Relaxed surfaces of BP (F-43m)

Miller indices refer to the conventional cell with roughly a = 4.5 Å. A slab's termination, or an adsorbate's site, needn't be the most stable one. Unless it was free, the lattice is the bulk crystal's, which may come from another functional.

A (311) slab (22 B and 22 P atoms), relaxed in r2SCAN+rVV10 with the first 16 atoms held:
44
Lattice="5.5497 0 0 1.8499 6.1354 0 0 0 27.6439" pbc="T T F"
P 1.85 1.116 11.26
P 2.775 4.183 11.26
B 1.85 2.789 12.285
B 2.775 5.857 12.285
P 4.625 0.279 12.626
P 5.55 3.347 12.626
B 4.625 1.952 13.651
B 5.55 5.02 13.651
P 2.775 2.51 13.993
P 3.7 5.578 13.993
B 1.85 1.116 15.017
B 2.775 4.183 15.017
P 5.55 1.673 15.359
P 6.475 4.741 15.359
B 4.625 0.279 16.384
B 5.55 3.347 16.384
P 3.663 0.531 7.105
P 4.647 3.653 7.095
B 6.49 3.832 7.234
B 6.954 5.493 7.231
B 3.79 2.214 8.126
B 4.578 5.297 8.168
P 1.922 2.784 8.5
P 2.758 5.848 8.528
B 0.932 1.404 9.512
B 1.837 4.456 9.59
P 4.638 1.956 9.872
P 5.52 5.021 9.902
B 3.707 0.56 10.918
B 4.62 3.621 10.921
P 2.782 0.838 16.719
P 3.697 3.903 16.725
B 2.756 2.507 17.737
B 3.693 5.59 17.728
P 5.547 0.012 18.066
P 0.924 3.056 18.141
B 6.542 4.757 19.117
B 5.52 1.642 19.16
P 3.654 2.241 19.514
P 4.718 5.274 19.467
B 2.514 0.849 20.183
B 3.499 4.029 20.19
P 0.791 0.966 20.885
P 1.982 4.866 20.883
